Relaxed structures from a DFT study of the reaction Ge (second layer) + Si (top layer) → Ge (top layer) + Si (second layer) (direct exchange between the top two layers; the two bonded atoms swap places directly, with no adatom or vacancy to help) on Cl-covered Si(001)-2×1, strained by −3.0% in its plane

They can include metastable forms and reference structures, such as a clean host or a free molecule. Learned potentials proposed many of the starting structures, and made any amorphous part.

A slab (Cl16GeH32Si111), relaxed in r2SCAN+rVV10 with the first 64 atoms held:
160
Lattice="14.9135 0 0 0 14.9135 0 0 0 25" pbc="T T F"
H 1.864 0.753 6
H 5.593 0.753 6
H 9.321 0.753 6
H 13.049 0.753 6
H 1.864 2.975 6
H 5.593 2.975 6
H 9.321 2.975 6
H 13.049 2.975 6
H 1.864 4.482 6
H 5.593 4.482 6
H 9.321 4.482 6
H 13.049 4.482 6
H 1.864 6.704 6
H 5.593 6.704 6
H 9.321 6.704 6
H 13.049 6.704 6
H 1.864 8.21 6
H 5.593 8.21 6
H 9.321 8.21 6
H 13.049 8.21 6
H 1.864 10.432 6
H 5.593 10.432 6
H 9.321 10.432 6
H 13.049 10.432 6
H 1.864 11.938 6
H 5.593 11.938 6
H 9.321 11.938 6
H 13.049 11.938 6
H 1.864 14.16 6
H 5.593 14.16 6
H 9.321 14.16 6
H 13.049 14.16 6
Si 1.864 1.864 6.993
Si 5.593 1.864 6.993
Si 9.321 1.864 6.993
Si 13.049 1.864 6.993
Si 1.864 5.593 6.993
Si 5.593 5.593 6.993
Si 9.321 5.593 6.993
Si 13.049 5.593 6.993
Si 1.864 9.321 6.993
Si 5.593 9.321 6.993
Si 9.321 9.321 6.993
Si 13.049 9.321 6.993
Si 1.864 13.049 6.993
Si 5.593 13.049 6.993
Si 9.321 13.049 6.993
Si 13.049 13.049 6.993
Si 0 1.864 8.38
Si 3.728 1.864 8.38
Si 7.457 1.864 8.38
Si 11.185 1.864 8.38
Si 0 5.593 8.38
Si 3.728 5.593 8.38
Si 7.457 5.593 8.38
Si 11.185 5.593 8.38
Si 0 9.321 8.38
Si 3.728 9.321 8.38
Si 7.457 9.321 8.38
Si 11.185 9.321 8.38
Si 0 13.049 8.38
Si 3.728 13.049 8.38
Si 7.457 13.049 8.38
Si 11.185 13.049 8.38
Si 3.756 0 9.767
Si 7.429 0 9.768
Si 11.214 0 9.767
Si 14.886 0 9.768
Si 3.755 3.728 9.767
Si 7.431 3.729 9.768
Si 11.214 3.728 9.767
Si 14.887 3.728 9.767
Si 3.756 7.457 9.769
Si 7.429 7.457 9.768
Si 11.21 7.457 9.77
Si 14.885 7.457 9.768
Si 3.755 11.186 9.767
Si 7.431 11.185 9.768
Si 11.214 11.185 9.767
Si 14.887 11.186 9.767
Si 1.864 0 11.091
Si 9.322 0 11.091
Si 1.864 3.728 11.092
Si 9.323 3.728 11.092
Si 1.863 7.457 11.091
Si 9.318 7.457 11.097
Si 1.864 11.185 11.092
Si 9.324 11.185 11.092
Si 5.592 0 11.219
Si 13.05 0 11.219
Si 5.592 3.726 11.216
Si 13.051 3.727 11.218
Si 5.594 7.457 11.22
Si 13.048 7.457 11.221
Si 5.592 11.188 11.217
Si 13.051 11.187 11.217
Si 1.864 1.864 12.452
Si 9.322 1.864 12.451
Si 1.862 5.593 12.452
Si 9.319 5.59 12.457
Si 1.863 9.321 12.452
Si 9.32 9.323 12.457
Si 1.864 13.05 12.452
Si 9.322 13.05 12.451
Si 5.592 1.864 12.637
Si 13.05 1.864 12.637
Si 5.587 5.589 12.634
Si 13.051 5.59 12.636
Si 5.587 9.325 12.635
Si 13.05 9.324 12.636
Si 13.05 13.049 12.637
Si 5.592 13.05 12.637
Si 0.07 1.864 13.94
Si 3.658 1.864 13.94
Si 7.527 1.858 13.938
Si 11.116 1.864 13.939
Si 0.069 5.592 13.941
Si 3.656 5.592 13.939
Si 7.518 5.557 13.935
Si 11.119 5.586 13.942
Si 0.069 9.321 13.941
Si 3.656 9.322 13.94
Si 11.119 9.328 13.942
Si 7.518 9.356 13.935
Si 0.07 13.049 13.94
Si 3.658 13.049 13.94
Si 11.116 13.05 13.94
Si 7.527 13.056 13.938
Si 0.666 0 15.194
Si 3.063 0 15.194
Si 8.124 0 15.193
Si 10.52 0 15.194
Si 0.666 3.728 15.195
Si 3.062 3.728 15.195
Si 8.122 3.712 15.201
Si 10.518 3.725 15.198
Si 0.669 7.457 15.194
Si 3.065 7.457 15.194
Ge 8.139 7.457 15.201
Si 10.574 7.457 15.205
Si 0.665 11.185 15.194
Si 3.062 11.186 15.195
Si 8.121 11.202 15.201
Si 10.518 11.189 15.198
Cl 3.772 0.002 17.122
Cl 7.414 -0.001 17.121
Cl 11.229 0.001 17.122
Cl 14.871 -0.001 17.122
Cl 3.772 3.73 17.122
Cl 7.413 3.718 17.127
Cl 11.229 3.727 17.125
Cl 14.87 3.727 17.123
Cl 3.775 7.458 17.119
Cl 11.285 7.457 17.127
Cl 14.888 7.456 17.128
Cl 3.77 11.186 17.123
Cl 7.41 11.193 17.125
Cl 11.227 11.188 17.126
Cl 14.869 11.185 17.122
Cl 7.408 7.456 17.234

A slab (Cl16GeH32Si111), relaxed in r2SCAN+rVV10 with the first 64 atoms held:
160
Lattice="14.9135 0 0 0 14.9135 0 0 0 25" pbc="T T F"
H 1.864 0.753 6
H 5.593 0.753 6
H 9.321 0.753 6
H 13.049 0.753 6
H 1.864 2.975 6
H 5.593 2.975 6
H 9.321 2.975 6
H 13.049 2.975 6
H 1.864 4.482 6
H 5.593 4.482 6
H 9.321 4.482 6
H 13.049 4.482 6
H 1.864 6.704 6
H 5.593 6.704 6
H 9.321 6.704 6
H 13.049 6.704 6
H 1.864 8.21 6
H 5.593 8.21 6
H 9.321 8.21 6
H 13.049 8.21 6
H 1.864 10.432 6
H 5.593 10.432 6
H 9.321 10.432 6
H 13.049 10.432 6
H 1.864 11.938 6
H 5.593 11.938 6
H 9.321 11.938 6
H 13.049 11.938 6
H 1.864 14.16 6
H 5.593 14.16 6
H 9.321 14.16 6
H 13.049 14.16 6
Si 1.864 1.864 6.993
Si 5.593 1.864 6.993
Si 9.321 1.864 6.993
Si 13.049 1.864 6.993
Si 1.864 5.593 6.993
Si 5.593 5.593 6.993
Si 9.321 5.593 6.993
Si 13.049 5.593 6.993
Si 1.864 9.321 6.993
Si 5.593 9.321 6.993
Si 9.321 9.321 6.993
Si 13.049 9.321 6.993
Si 1.864 13.049 6.993
Si 5.593 13.049 6.993
Si 9.321 13.049 6.993
Si 13.049 13.049 6.993
Si 0 1.864 8.38
Si 3.728 1.864 8.38
Si 7.457 1.864 8.38
Si 11.185 1.864 8.38
Si 0 5.593 8.38
Si 3.728 5.593 8.38
Si 7.457 5.593 8.38
Si 11.185 5.593 8.38
Si 0 9.321 8.38
Si 3.728 9.321 8.38
Si 7.457 9.321 8.38
Si 11.185 9.321 8.38
Si 0 13.049 8.38
Si 3.728 13.049 8.38
Si 7.457 13.049 8.38
Si 11.185 13.049 8.38
Si 3.756 0 9.767
Si 7.43 0 9.769
Si 11.213 0 9.767
Si 14.887 0 9.767
Si 3.757 3.729 9.768
Si 7.431 3.728 9.769
Si 11.209 3.729 9.77
Si 14.885 3.729 9.768
Si 3.755 7.457 9.767
Si 7.43 7.456 9.768
Si 11.214 7.457 9.767
Si 14.887 7.458 9.767
Si 3.757 11.185 9.768
Si 7.429 11.185 9.768
Si 11.212 11.185 9.767
Si 14.886 11.186 9.768
Si 1.865 0 11.091
Si 9.323 0 11.092
Si 1.864 3.73 11.091
Si 9.318 3.727 11.099
Si 1.864 7.458 11.09
Si 9.322 7.455 11.092
Si 1.864 11.186 11.092
Si 9.321 11.185 11.091
Si 13.051 -0.001 11.216
Si 5.595 3.727 11.219
Si 13.048 3.729 11.22
Si 5.591 7.459 11.218
Si 13.05 7.458 11.218
Si 5.593 11.186 11.219
Si 13.049 11.186 11.218
Si 5.592 14.911 11.218
Si 1.863 1.865 12.449
Si 9.319 9.32 12.45
Si 9.32 1.861 12.458
Si 1.861 5.594 12.451
Si 9.319 5.595 12.457
Si 1.863 9.321 12.452
Si 1.865 13.05 12.451
Si 9.321 13.048 12.451
Si 5.587 1.861 12.636
Si 13.05 1.861 12.635
Si 5.587 5.594 12.634
Si 13.05 5.595 12.637
Si 5.591 9.322 12.637
Si 13.049 9.322 12.635
Si 5.592 13.048 12.638
Si 13.05 13.05 12.636
Si 7.518 1.828 13.936
Si 0.069 1.863 13.938
Si 3.655 1.864 13.938
Si 11.119 1.858 13.942
Si 0.069 5.592 13.942
Si 3.655 5.594 13.937
Si 7.518 5.628 13.934
Si 11.119 5.599 13.941
Si 0.067 9.321 13.938
Si 3.658 9.32 13.939
Si 7.525 9.326 13.938
Si 11.113 9.323 13.937
Si 0.071 13.049 13.938
Si 3.658 13.048 13.94
Si 7.527 13.042 13.938
Si 11.116 13.048 13.937
Si 0.665 -0.001 15.194
Si 3.062 0 15.193
Si 0.668 3.727 15.193
Si 3.064 3.729 15.193
Ge 8.138 3.728 15.203
Si 10.575 3.729 15.204
Si 0.666 7.458 15.194
Si 3.064 7.457 15.195
Si 8.122 7.473 15.201
Si 10.519 7.462 15.196
Si 0.666 11.185 15.192
Si 3.063 11.184 15.195
Si 8.125 11.184 15.194
Si 10.521 11.185 15.193
Si 8.122 14.896 15.201
Si 10.52 14.909 15.197
Cl 3.771 0.006 17.12
Cl 11.232 -0.001 17.123
Cl 14.872 -0.001 17.123
Cl 3.779 3.728 17.116
Cl 11.281 3.731 17.129
Cl 14.883 3.725 17.125
Cl 3.772 7.459 17.123
Cl 7.415 7.465 17.127
Cl 11.235 7.462 17.121
Cl 14.876 7.459 17.124
Cl 3.773 11.184 17.123
Cl 7.414 11.184 17.122
Cl 11.229 11.184 17.122
Cl 14.868 11.185 17.119
Cl 7.414 14.898 17.126
Cl 7.414 3.725 17.239

A slab (Cl16GeH32Si111), relaxed in r2SCAN+rVV10 with the first 64 atoms held:
160
Lattice="14.9135 0 0 0 14.9135 0 0 0 25" pbc="T T F"
H 1.864 0.753 6
H 5.593 0.753 6
H 9.321 0.753 6
H 13.049 0.753 6
H 1.864 2.975 6
H 5.593 2.975 6
H 9.321 2.975 6
H 13.049 2.975 6
H 1.864 4.482 6
H 5.593 4.482 6
H 9.321 4.482 6
H 13.049 4.482 6
H 1.864 6.704 6
H 5.593 6.704 6
H 9.321 6.704 6
H 13.049 6.704 6
H 1.864 8.21 6
H 5.593 8.21 6
H 9.321 8.21 6
H 13.049 8.21 6
H 1.864 10.432 6
H 5.593 10.432 6
H 9.321 10.432 6
H 13.049 10.432 6
H 1.864 11.938 6
H 5.593 11.938 6
H 9.321 11.938 6
H 13.049 11.938 6
H 1.864 14.16 6
H 5.593 14.16 6
H 9.321 14.16 6
H 13.049 14.16 6
Si 1.864 1.864 6.993
Si 5.593 1.864 6.993
Si 9.321 1.864 6.993
Si 13.049 1.864 6.993
Si 1.864 5.593 6.993
Si 5.593 5.593 6.993
Si 9.321 5.593 6.993
Si 13.049 5.593 6.993
Si 1.864 9.321 6.993
Si 5.593 9.321 6.993
Si 9.321 9.321 6.993
Si 13.049 9.321 6.993
Si 1.864 13.049 6.993
Si 5.593 13.049 6.993
Si 9.321 13.049 6.993
Si 13.049 13.049 6.993
Si 0 1.864 8.38
Si 3.728 1.864 8.38
Si 7.457 1.864 8.38
Si 11.185 1.864 8.38
Si 0 5.593 8.38
Si 3.728 5.593 8.38
Si 7.457 5.593 8.38
Si 11.185 5.593 8.38
Si 0 9.321 8.38
Si 3.728 9.321 8.38
Si 7.457 9.321 8.38
Si 11.185 9.321 8.38
Si 0 13.049 8.38
Si 3.728 13.049 8.38
Si 7.457 13.049 8.38
Si 11.185 13.049 8.38
Si 3.758 0 9.768
Si 7.43 0 9.769
Si 11.213 0 9.768
Si 14.887 0 9.767
Si 3.754 3.728 9.766
Si 7.43 3.728 9.768
Si 11.212 3.728 9.768
Si 14.884 3.728 9.767
Si 3.753 7.458 9.767
Si 7.429 7.456 9.768
Si 11.213 7.458 9.768
Si 14.884 7.458 9.768
Si 3.758 11.185 9.769
Si 7.431 11.185 9.768
Si 11.212 11.185 9.768
Si 14.887 11.186 9.767
Si 1.866 0 11.09
Si 9.322 0.001 11.093
Si 1.863 3.73 11.09
Si 9.321 3.727 11.094
Si 1.862 7.458 11.09
Si 9.322 7.456 11.092
Si 1.865 11.186 11.092
Si 9.322 11.183 11.093
Si 5.595 0.001 11.222
Si 13.051 0 11.217
Si 5.591 3.724 11.215
Si 13.048 3.729 11.221
Si 5.59 7.459 11.217
Si 13.048 7.455 11.221
Si 5.595 11.185 11.221
Si 13.051 11.186 11.217
Si 1.865 1.865 12.449
Si 1.853 5.594 12.449
Si 9.33 5.593 12.448
Si 9.322 1.865 12.457
Si 1.863 9.322 12.452
Si 9.32 9.318 12.455
Si 1.866 13.05 12.452
Si 9.324 13.049 12.451
Si 5.594 1.865 12.641
Si 13.051 1.863 12.636
Si 5.567 5.591 12.622
Si 13.047 5.592 12.642
Si 5.594 9.32 12.64
Si 13.051 9.322 12.635
Si 5.594 13.049 12.638
Si 13.052 13.05 12.635
Si 0.071 1.863 13.938
Si 3.658 1.864 13.937
Si 7.528 1.856 13.946
Si 11.119 1.863 13.94
Si 0.066 5.593 13.944
Si 3.646 5.593 13.933
Si 11.113 5.593 13.943
Si 0.068 9.321 13.939
Si 3.658 9.321 13.939
Si 7.527 9.328 13.946
Si 11.118 9.323 13.939
Si 0.072 13.05 13.939
Si 3.66 13.048 13.94
Si 7.53 13.048 13.937
Si 11.119 13.049 13.937
Ge 7.506 5.593 13.969
Si 0.667 0 15.195
Si 3.064 0 15.193
Si 0.667 3.727 15.194
Si 3.063 3.729 15.19
Si 8.138 3.697 15.221
Si 10.531 3.724 15.2
Si 0.666 7.458 15.195
Si 3.063 7.457 15.193
Si 8.137 7.487 15.223
Si 10.53 7.462 15.199
Si 0.667 11.186 15.192
Si 3.064 11.184 15.195
Si 8.127 11.191 15.194
Si 10.524 11.186 15.194
Si 8.127 14.906 15.194
Si 10.524 14.912 15.194
Cl 3.774 0.006 17.12
Cl 11.232 0.001 17.121
Cl 14.874 -0.001 17.124
Cl 3.786 3.733 17.113
Cl 11.255 3.729 17.123
Cl 14.88 3.725 17.126
Cl 3.78 7.454 17.118
Cl 11.26 7.458 17.12
Cl 14.885 7.459 17.128
Cl 3.775 11.185 17.123
Cl 7.418 11.193 17.124
Cl 11.23 11.184 17.123
Cl 14.869 11.187 17.12
Cl 7.419 14.9 17.123
Cl 7.446 3.696 17.154
Cl 7.443 7.482 17.155
